Relaxed structures: P63/mmc WSe2(0001) on Cmc21 SrBi2Ta2O9(110)

8 cells of WSe2(0001) on 1 of SrBi2Ta2O9(110), with [1-100] along [001]; the film is strained by −3.4% and −3.9% in the plane and +2.4% along its normal. The learned potential PET-MAD placed the film on the substrate, for up to three pairs of terminations. DFT then relaxed up to 6 Å on each side of the interface, with the rest of the substrate held and the rest of the film rigid, and the same atoms of each slab alone.

The interface (16 Bi, 72 O, 64 Se, 8 Sr, 16 Ta and 32 W atoms), relaxed in r2SCAN+rVV10:
208
Lattice="5.518 0 0 0 12.6828 0 0 0 61.44" pbc="T T F"
O 1.288 2.88 6.798
O 1.29 6.803 7.633
Bi 5.273 12.46 7.65
O 3.264 0.934 7.697
Ta 2.679 2.717 7.944
O 3.148 4.703 7.87
Sr 0.076 4.666 8.063
O 1.182 10.9 8.412
O 4.048 10.924 8.417
Ta 2.616 6.498 8.821
O 4.353 2.807 9.333
O 1.596 2.759 9.458
O 2.967 8.201 9.513
Bi 5.343 9.416 9.47
O 0.129 0.379 9.645
Bi 2.545 11.751 9.802
O 1.507 5.699 10.079
O 4.311 5.867 10.054
Ta 0.049 2.052 10.599
O 1.322 10.308 11.023
O 4.072 10.301 11.081
Sr 2.893 3.949 11.179
O 0.139 3.878 11.413
Ta 0.047 5.983 11.496
O 0.293 7.828 11.541
O 1.54 1.565 11.898
Bi 2.533 8.765 11.932
O 4.296 1.582 11.977
O 1.605 5.697 12.761
Bi 5.305 11.14 12.852
O 4.364 5.646 12.991
O 2.911 12.071 13.248
Ta 2.833 1.266 13.319
O 2.891 3.369 13.545
O 1.296 9.641 13.707
Sr 0.034 3.321 13.759
O 4.055 9.617 13.813
Ta 2.833 5.368 14.236
O 1.41 1.364 14.661
O 4.169 1.327 14.826
O 2.911 7.098 14.971
Bi 5.305 8.108 15.009
Bi 2.546 10.609 15.226
O 0.152 11.62 15.263
O 1.41 4.707 15.409
O 4.169 4.671 15.573
Ta 0.073 0.667 15.999
O 1.296 9.101 16.421
Sr 2.792 2.714 16.476
O 4.055 9.077 16.528
O 0.132 2.666 16.69
Ta 0.073 4.769 16.916
O 0.152 6.647 16.986
O 1.605 0.389 17.244
Bi 2.546 7.578 17.383
O 4.364 0.338 17.474
O 1.605 4.49 18.16
Bi 5.305 9.933 18.252
O 4.364 4.439 18.391
O 2.911 10.864 18.648
Ta 2.833 0.059 18.719
O 2.891 2.162 18.945
O 1.296 8.434 19.107
Sr 0.034 2.114 19.159
O 4.055 8.41 19.213
Ta 2.833 4.161 19.636
O 1.41 0.157 20.061
O 4.169 0.12 20.226
O 2.911 5.891 20.371
Bi 5.305 6.901 20.409
Bi 2.546 9.402 20.625
O 0.152 10.413 20.663
O 1.41 3.501 20.808
O 4.169 3.464 20.973
Ta 0.073 12.143 21.399
O 1.296 7.894 21.821
Sr 2.792 1.507 21.876
O 4.055 7.87 21.927
O 0.132 1.459 22.089
Ta 0.073 3.562 22.316
O 0.152 5.44 22.386
O 1.605 11.865 22.644
Bi 2.546 6.371 22.783
O 4.364 11.813 22.874
O 1.523 3.243 23.661
O 4.271 3.262 23.701
Bi 5.298 8.74 23.68
O 3.057 9.686 24.09
Ta 2.808 11.53 24.135
O 2.889 0.941 24.234
Sr 0.152 0.872 24.452
O 1.321 7.221 24.567
O 4.094 7.201 24.61
Ta 2.822 2.793 25.029
O 1.542 11.623 25.599
O 4.253 11.815 25.575
Bi 5.362 5.779 25.823
O 2.89 4.478 25.944
O 4.413 2.119 26.111
O 0.131 9.304 26.131
Bi 2.643 8.086 26.164
O 1.609 2.039 26.303
Ta 5.37 11.006 26.816
O 1.333 6.592 27.222
O 3.994 6.616 27.219
Sr 2.82 0.167 27.556
Ta 5.444 2.138 27.672
O 0.375 0.17 27.785
O 0.537 3.9 27.952
Bi 2.56 5.041 27.973
O 4.072 10.74 28.049
O 3.924 2.076 28.669
Se 3.269 0.29 31.08
Se 0.518 1.892 31.081
Se 3.265 3.48 31.112
Se 0.502 5.065 31.1
Se 3.264 6.645 31.102
Se 0.508 8.224 31.083
Se 3.265 9.802 31.077
Se 0.511 11.387 31.072
W 1.43 0.293 32.786
W 4.189 1.883 32.785
W 1.428 3.476 32.808
W 4.187 5.059 32.816
W 1.425 6.645 32.81
W 4.19 8.232 32.801
W 1.432 9.809 32.794
W 4.189 11.387 32.784
Se 3.268 0.294 34.493
Se 0.506 1.876 34.499
Se 3.269 3.46 34.514
Se 0.509 5.057 34.523
Se 3.266 6.649 34.518
Se 0.507 8.234 34.513
Se 3.267 9.817 34.507
Se 0.507 11.397 34.498
Se 5.091 0.299 37.907
Se 2.332 1.884 37.907
Se 5.091 3.47 37.907
Se 2.332 5.055 37.907
Se 5.091 6.64 37.907
Se 2.332 8.226 37.907
Se 5.091 9.811 37.907
Se 2.332 11.396 37.907
W 1.412 0.3 39.619
W 4.171 1.885 39.619
W 1.412 3.47 39.619
W 4.171 5.056 39.619
W 1.412 6.641 39.619
W 4.171 8.226 39.619
W 1.412 9.812 39.619
W 4.171 11.397 39.619
Se 5.091 0.3 41.33
Se 2.333 1.885 41.33
Se 5.091 3.471 41.33
Se 2.333 5.056 41.33
Se 5.091 6.641 41.33
Se 2.333 8.227 41.33
Se 5.091 9.812 41.33
Se 2.333 11.397 41.33
Se 1.407 0.312 44.608
Se 4.166 1.897 44.608
Se 1.407 3.482 44.608
Se 4.166 5.068 44.608
Se 1.407 6.653 44.608
Se 4.166 8.239 44.608
Se 1.407 9.824 44.608
Se 4.166 11.409 44.608
W 5.087 0.311 46.319
W 2.328 1.897 46.319
W 5.087 3.482 46.319
W 2.328 5.067 46.319
W 5.087 6.653 46.319
W 2.328 8.238 46.319
W 5.087 9.824 46.319
W 2.328 11.409 46.319
Se 1.405 0.311 48.029
Se 4.164 1.897 48.029
Se 1.405 3.482 48.029
Se 4.164 5.067 48.029
Se 1.405 6.653 48.029
Se 4.164 8.238 48.029
Se 1.405 9.824 48.029
Se 4.164 11.409 48.029
Se 5.08 0.299 51.379
Se 2.321 1.885 51.379
Se 5.08 3.47 51.379
Se 2.321 5.055 51.379
Se 5.08 6.641 51.379
Se 2.321 8.226 51.379
Se 5.08 9.811 51.379
Se 2.321 11.397 51.379
W 1.4 0.301 53.088
W 4.159 1.887 53.088
W 1.4 3.472 53.088
W 4.159 5.057 53.088
W 1.4 6.643 53.088
W 4.159 8.228 53.088
W 1.4 9.813 53.088
W 4.159 11.399 53.088
Se 5.076 0.301 54.803
Se 2.317 1.887 54.803
Se 5.076 3.472 54.803
Se 2.317 5.057 54.803
Se 5.076 6.643 54.803
Se 2.317 8.228 54.803
Se 5.076 9.813 54.803
Se 2.317 11.399 54.803

The strained slab of P63/mmc WSe2(0001) alone (64 Se and 32 W atoms), relaxed in r2SCAN+rVV10:
96
Lattice="5.518 0 0 0 12.6828 0 0 0 38.4" pbc="T T F"
Se 3.244 0.298 7.355
Se 0.484 1.884 7.355
Se 3.243 3.469 7.355
Se 0.485 5.054 7.355
Se 3.243 6.64 7.355
Se 0.485 8.225 7.355
Se 3.243 9.81 7.355
Se 0.485 11.395 7.355
W 1.406 0.298 9.064
W 4.165 1.883 9.064
W 1.406 3.469 9.064
W 4.165 5.054 9.064
W 1.406 6.64 9.064
W 4.165 8.225 9.064
W 1.407 9.81 9.064
W 4.165 11.395 9.064
Se 3.244 0.298 10.773
Se 0.485 1.883 10.773
Se 3.244 3.469 10.773
Se 0.485 5.055 10.773
Se 3.244 6.64 10.773
Se 0.485 8.225 10.773
Se 3.244 9.81 10.773
Se 0.485 11.396 10.773
Se 5.084 0.296 14.091
Se 2.325 1.882 14.091
Se 5.084 3.467 14.091
Se 2.325 5.052 14.091
Se 5.084 6.638 14.091
Se 2.325 8.223 14.091
Se 5.084 9.809 14.091
Se 2.325 11.394 14.091
W 1.404 0.297 15.803
W 4.163 1.882 15.803
W 1.404 3.468 15.803
W 4.163 5.053 15.803
W 1.404 6.638 15.803
W 4.163 8.224 15.803
W 1.404 9.809 15.803
W 4.163 11.395 15.803
Se 5.084 0.297 17.514
Se 2.325 1.883 17.514
Se 5.084 3.468 17.514
Se 2.325 5.053 17.514
Se 5.084 6.639 17.514
Se 2.325 8.224 17.514
Se 5.084 9.81 17.514
Se 2.325 11.395 17.514
Se 1.399 0.309 20.792
Se 4.159 1.895 20.792
Se 1.399 3.48 20.792
Se 4.159 5.065 20.792
Se 1.399 6.651 20.792
Se 4.159 8.236 20.792
Se 1.399 9.821 20.792
Se 4.159 11.407 20.792
W 5.08 0.309 22.503
W 2.32 1.894 22.503
W 5.08 3.48 22.503
W 2.32 5.065 22.503
W 5.08 6.65 22.503
W 2.32 8.236 22.503
W 5.08 9.821 22.503
W 2.32 11.406 22.503
Se 1.398 0.309 24.213
Se 4.157 1.894 24.213
Se 1.398 3.48 24.213
Se 4.157 5.065 24.213
Se 1.398 6.65 24.213
Se 4.157 8.236 24.213
Se 1.398 9.821 24.213
Se 4.157 11.406 24.213
Se 5.072 0.297 27.562
Se 2.313 1.882 27.562
Se 5.072 3.468 27.562
Se 2.313 5.053 27.562
Se 5.072 6.638 27.562
Se 2.313 8.224 27.562
Se 5.072 9.809 27.562
Se 2.313 11.394 27.562
W 1.392 0.299 29.271
W 4.151 1.884 29.271
W 1.392 3.47 29.271
W 4.151 5.055 29.271
W 1.392 6.64 29.271
W 4.151 8.226 29.271
W 1.392 9.811 29.271
W 4.151 11.396 29.271
Se 5.069 0.299 30.986
Se 2.31 1.884 30.986
Se 5.069 3.469 30.986
Se 2.31 5.055 30.986
Se 5.069 6.64 30.986
Se 2.31 8.225 30.986
Se 5.069 9.811 30.986
Se 2.31 11.396 30.986

The interface (16 Bi, 72 O, 64 Se, 8 Sr, 16 Ta and 32 W atoms), relaxed in r2SCAN+rVV10:
208
Lattice="5.518 0 0 0 12.6828 0 0 0 61.44" pbc="T T F"
O 4.384 2.935 6.768
O 4.402 6.857 7.743
Bi 5.144 12.446 7.67
O 2.932 0.794 7.897
O 2.576 4.728 7.921
Ta 3.066 2.692 7.987
Sr 0.105 4.697 8.037
O 3.942 10.881 8.399
O 1.067 10.964 8.411
Ta 3.025 6.511 8.876
O 1.325 2.687 9.193
O 4.146 2.891 9.475
O 2.636 8.227 9.53
Bi 5.328 9.42 9.476
O 5.325 0.382 9.672
Bi 2.518 11.798 9.767
O 1.29 5.866 9.956
O 4.091 5.793 10.234
Ta 0.131 2.049 10.59
O 1.242 10.315 11.021
O 4.011 10.302 11.066
Sr 2.751 3.953 11.171
O 0.146 3.862 11.381
Ta 0.133 6.027 11.495
O 0.121 7.863 11.599
O 1.548 1.545 11.81
Bi 2.526 8.796 11.889
O 4.291 1.6 12.011
O 1.605 5.697 12.748
Bi 5.305 11.14 12.839
O 4.364 5.646 12.978
O 2.911 12.071 13.236
Ta 2.833 1.266 13.306
O 2.891 3.369 13.533
Sr 0.034 3.321 13.746
O 1.296 9.641 13.694
O 4.055 9.617 13.801
Ta 2.833 5.368 14.223
O 1.41 1.364 14.649
O 4.169 1.327 14.813
O 2.911 7.098 14.959
Bi 5.305 8.108 14.996
Bi 2.546 10.609 15.213
O 0.152 11.62 15.251
O 1.41 4.707 15.396
O 4.169 4.671 15.561
Ta 0.073 0.667 15.986
O 1.296 9.101 16.409
Sr 2.792 2.714 16.463
O 4.055 9.077 16.515
O 0.132 2.666 16.677
Ta 0.073 4.769 16.903
O 0.152 6.647 16.974
O 1.605 0.389 17.231
Bi 2.546 7.578 17.37
O 4.364 0.338 17.462
O 1.605 4.49 18.148
Bi 5.305 9.933 18.239
O 4.364 4.439 18.378
O 2.911 10.864 18.635
Ta 2.833 0.059 18.706
O 2.891 2.162 18.932
Sr 0.034 2.114 19.146
O 1.296 8.434 19.094
O 4.055 8.41 19.201
Ta 2.833 4.161 19.623
O 1.41 0.157 20.049
O 4.169 0.12 20.213
O 2.911 5.891 20.359
Bi 5.305 6.901 20.396
Bi 2.546 9.402 20.613
O 0.152 10.413 20.651
O 1.41 3.501 20.796
O 4.169 3.464 20.961
Ta 0.073 12.143 21.386
O 1.296 7.894 21.808
Sr 2.792 1.507 21.863
O 4.055 7.87 21.915
O 0.132 1.459 22.077
Ta 0.073 3.562 22.303
O 0.152 5.44 22.374
O 1.605 11.865 22.631
Bi 2.546 6.371 22.77
O 4.364 11.813 22.861
O 1.571 3.253 23.56
Bi 5.299 8.698 23.696
O 4.333 3.259 23.805
O 2.881 9.647 24.019
Ta 2.884 11.485 24.109
O 2.886 0.965 24.244
Sr 5.493 0.861 24.44
O 1.268 7.223 24.546
O 4.022 7.193 24.595
Ta 2.873 2.799 25.005
O 1.334 11.705 25.387
O 4.059 11.649 25.652
O 2.594 4.49 25.887
Bi 5.339 5.726 25.856
O 1.314 2.024 26.076
Bi 2.619 8.103 26.122
O 5.373 9.286 26.118
O 4.052 2.157 26.423
Ta 0.259 10.997 26.747
O 1.243 6.635 27.216
O 3.891 6.571 27.214
Sr 2.864 0.143 27.537
Ta 0.278 2.175 27.61
O 5.339 0.13 27.693
O 0.119 4.056 27.733
Bi 2.48 5.076 27.92
O 1.631 10.672 27.896
O 1.723 1.975 28.702
Se 2.272 0.23 31.012
Se 5.005 1.845 30.997
Se 2.262 3.437 31.046
Se 5.011 5.013 31.019
Se 2.257 6.594 31.034
Se 5.019 8.171 31.012
Se 2.265 9.75 31.005
Se 5.017 11.333 30.997
W 0.422 0.246 32.697
W 3.175 1.831 32.718
W 0.416 3.422 32.724
W 3.182 5.01 32.75
W 0.418 6.59 32.735
W 3.184 8.181 32.732
W 0.43 9.758 32.717
W 3.182 11.334 32.722
Se 2.252 0.243 34.422
Se 5.017 1.824 34.421
Se 2.255 3.41 34.443
Se 2.258 6.598 34.45
Se 5.022 8.183 34.439
Se 2.259 9.763 34.441
Se 5.025 11.35 34.421
Se 5.024 5.001 34.451
Se 0.417 0.251 37.732
Se 3.176 1.836 37.732
Se 0.417 3.422 37.732
Se 3.176 5.007 37.732
Se 0.417 6.592 37.732
Se 3.176 8.178 37.732
Se 0.417 9.763 37.732
Se 3.176 11.348 37.732
W 2.256 0.252 39.444
W 5.015 1.837 39.444
W 2.256 3.422 39.444
W 5.015 5.008 39.444
W 2.256 6.593 39.444
W 5.015 8.178 39.444
W 2.256 9.764 39.444
W 5.015 11.349 39.444
Se 0.418 0.252 41.155
Se 3.177 1.837 41.155
Se 0.418 3.423 41.155
Se 3.177 5.008 41.155
Se 0.418 6.593 41.155
Se 3.177 8.179 41.155
Se 0.418 9.764 41.155
Se 3.177 11.349 41.155
Se 2.251 0.264 44.433
Se 5.01 1.849 44.433
Se 2.251 3.434 44.433
Se 5.01 5.02 44.433
Se 2.251 6.605 44.433
Se 5.01 8.191 44.433
Se 2.251 9.776 44.433
Se 5.01 11.361 44.433
W 0.413 0.263 46.144
W 3.172 1.849 46.144
W 0.413 3.434 46.144
W 3.172 5.019 46.144
W 0.413 6.605 46.144
W 3.172 8.19 46.144
W 0.413 9.775 46.144
W 3.172 11.361 46.144
Se 2.249 0.263 47.854
Se 5.008 1.849 47.854
Se 2.249 3.434 47.854
Se 5.008 5.019 47.854
Se 2.249 6.605 47.854
Se 5.008 8.19 47.854
Se 2.249 9.775 47.854
Se 5.008 11.361 47.854
Se 0.406 0.251 51.204
Se 3.165 1.837 51.204
Se 0.406 3.422 51.204
Se 3.165 5.007 51.204
Se 0.406 6.593 51.204
Se 3.165 8.178 51.204
Se 0.406 9.763 51.204
Se 3.165 11.349 51.204
W 2.244 0.253 52.913
W 5.003 1.839 52.913
W 2.244 3.424 52.913
W 5.003 5.009 52.913
W 2.244 6.595 52.913
W 5.003 8.18 52.913
W 2.244 9.765 52.913
W 5.003 11.351 52.913
Se 0.402 0.253 54.627
Se 3.162 1.839 54.627
Se 0.402 3.424 54.627
Se 3.162 5.009 54.627
Se 0.402 6.595 54.627
Se 3.162 8.18 54.627
Se 0.402 9.765 54.627
Se 3.162 11.351 54.627

The interface (16 Bi, 72 O, 64 Se, 8 Sr, 16 Ta and 32 W atoms), relaxed in r2SCAN+rVV10:
208
Lattice="5.518 0 0 0 12.6828 0 0 0 61.44" pbc="T T F"
O 4.888 2.201 6.59
Bi 0.32 9.381 6.924
O 5.447 12.064 7.433
O 3.933 5.927 7.59
O 0.869 7.466 7.727
Sr 3.056 3.654 7.832
Ta 0.062 1.148 7.864
O 0.527 4.237 8.33
O 1.656 10.076 8.323
O 4.484 9.497 8.468
Ta 5.47 5.964 8.57
O 1.774 1.57 8.704
O 4.438 1.563 9.299
Bi 2.668 8.486 9.376
Bi 5.435 10.914 9.896
O 1.587 6.089 10.032
O 4.462 5.836 10.234
Ta 2.801 1.253 10.439
O 2.75 12.109 10.407
O 2.883 3.492 10.485
Sr 0.026 3.424 10.828
O 1.299 9.51 10.879
O 3.99 9.579 10.986
Ta 2.802 5.403 11.293
O 1.363 1.459 11.712
O 4.122 1.345 11.936
O 2.995 7.088 12.198
Bi 5.258 7.982 12.212
Bi 2.546 10.609 12.344
O 0.152 11.62 12.381
O 1.41 4.707 12.527
O 4.169 4.671 12.691
Ta 0.073 0.667 13.117
O 1.296 9.101 13.539
Sr 2.792 2.714 13.594
O 4.055 9.077 13.646
O 0.132 2.666 13.807
Ta 0.073 4.769 14.034
O 0.152 6.647 14.104
O 1.605 0.389 14.362
Bi 2.546 7.578 14.501
O 4.364 0.338 14.592
O 1.605 4.49 15.278
Bi 5.305 9.933 15.37
O 4.364 4.439 15.509
Ta 2.833 0.059 15.837
O 2.911 10.864 15.766
O 2.891 2.162 16.063
O 1.296 8.434 16.225
Sr 0.034 2.114 16.277
O 4.055 8.41 16.331
Ta 2.833 4.161 16.753
O 1.41 0.157 17.179
O 4.169 0.12 17.344
O 2.911 5.891 17.489
Bi 5.305 6.901 17.527
Bi 2.546 9.402 17.744
O 0.152 10.413 17.781
O 1.41 3.501 17.926
O 4.169 3.464 18.091
Ta 0.073 12.143 18.517
O 1.296 7.894 18.939
Sr 2.792 1.507 18.994
O 4.055 7.87 19.045
O 0.132 1.459 19.207
Ta 0.073 3.562 19.434
O 0.152 5.44 19.504
O 1.605 11.865 19.762
Bi 2.546 6.371 19.901
O 4.364 11.813 19.992
O 1.605 3.283 20.678
Bi 5.305 8.726 20.769
O 4.364 3.232 20.909
O 2.911 9.657 21.166
Ta 2.833 11.535 21.236
O 2.891 0.955 21.463
O 1.296 7.227 21.625
Sr 0.034 0.907 21.677
O 4.055 7.203 21.731
Ta 2.833 2.954 22.153
O 1.41 11.633 22.579
O 4.189 11.601 22.755
O 2.96 4.644 22.912
Bi 5.318 5.738 22.857
Bi 2.489 8.331 23.073
O 0.258 9.216 23.084
O 1.367 2.278 23.334
O 4.129 2.145 23.56
Ta 0.05 10.911 23.991
O 1.254 6.713 24.255
O 4.071 6.798 24.371
Sr 2.793 0.197 24.453
O 0.154 0.115 24.806
Ta 0.049 2.394 24.83
O 5.497 4.207 24.847
O 1.712 10.443 25.063
O 4.354 10.225 25.246
Bi 2.709 5.378 25.332
Bi 5.448 7.793 25.877
O 1.7 2.107 25.966
O 4.54 2.06 26.559
Ta 2.735 10.335 26.718
O 1.756 6.794 26.759
O 4.442 6.19 26.916
O 3.313 12.07 26.947
Ta 2.835 2.476 27.414
Sr 0.283 12.62 27.441
O 3.67 8.823 27.51
O 1.225 10.377 27.742
O 2.701 4.218 27.908
Bi 3.104 6.889 28.317
O 2.117 1.388 28.658
Se 4.868 10.511 31.239
Se 2.114 12.105 31.242
Se 4.867 1.017 31.256
Se 2.107 2.611 31.293
Se 4.854 4.173 31.291
Se 2.088 5.724 31.325
Se 4.875 7.327 31.288
Se 2.105 8.921 31.253
W 3.024 1.001 32.967
W 0.27 2.59 32.994
W 3.032 4.164 33.026
W 0.256 5.749 33.018
W 3.024 7.344 32.987
W 0.269 8.934 32.97
W 3.03 10.514 32.956
W 0.272 12.095 32.954
Se 4.863 0.984 34.678
Se 2.105 2.565 34.71
Se 4.871 4.16 34.73
Se 2.106 5.767 34.718
Se 4.861 7.362 34.699
Se 2.105 8.941 34.679
Se 4.863 10.521 34.67
Se 2.104 12.092 34.668
Se 1.176 0.992 38.098
Se 3.935 2.578 38.098
Se 1.176 4.163 38.098
Se 3.935 5.748 38.098
Se 1.176 7.334 38.098
Se 3.935 8.919 38.098
Se 1.176 10.504 38.098
Se 3.935 12.09 38.098
W 3.015 0.993 39.809
W 0.256 2.578 39.809
W 3.015 4.164 39.809
W 0.256 5.749 39.809
W 3.015 7.334 39.809
W 0.256 8.92 39.809
W 3.015 10.505 39.809
W 0.256 12.091 39.809
Se 1.176 0.993 41.521
Se 3.935 2.579 41.521
Se 1.176 4.164 41.521
Se 3.935 5.749 41.521
Se 1.176 7.335 41.521
Se 3.935 8.92 41.521
Se 1.176 10.505 41.521
Se 3.935 12.091 41.521
Se 3.01 1.005 44.799
Se 0.251 2.591 44.799
Se 3.01 4.176 44.799
Se 0.251 5.761 44.799
Se 3.01 7.347 44.799
Se 0.251 8.932 44.799
Se 3.01 10.517 44.799
Se 0.251 12.103 44.799
W 1.172 1.005 46.509
W 3.931 2.59 46.509
W 1.172 4.176 46.509
W 3.931 5.761 46.509
W 1.172 7.346 46.509
W 3.931 8.932 46.509
W 1.172 10.517 46.509
W 3.931 12.102 46.509
Se 3.008 1.005 48.22
Se 0.249 2.59 48.22
Se 3.008 4.176 48.22
Se 0.249 5.761 48.22
Se 3.008 7.346 48.22
Se 0.249 8.932 48.22
Se 3.008 10.517 48.22
Se 0.249 12.102 48.22
Se 1.165 0.993 51.569
Se 3.923 2.578 51.569
Se 1.165 4.163 51.569
Se 3.923 5.749 51.569
Se 1.165 7.334 51.569
Se 3.923 8.92 51.569
Se 1.165 10.505 51.569
Se 3.923 12.09 51.569
W 3.003 0.995 53.278
W 0.244 2.58 53.278
W 3.003 4.165 53.278
W 0.244 5.751 53.278
W 3.003 7.336 53.278
W 0.244 8.921 53.278
W 3.003 10.507 53.278
W 0.244 12.092 53.278
Se 1.161 0.995 54.993
Se 3.92 2.58 54.993
Se 1.161 4.165 54.993
Se 3.92 5.751 54.993
Se 1.161 7.336 54.993
Se 3.92 8.921 54.993
Se 1.161 10.507 54.993
Se 3.92 12.092 54.993
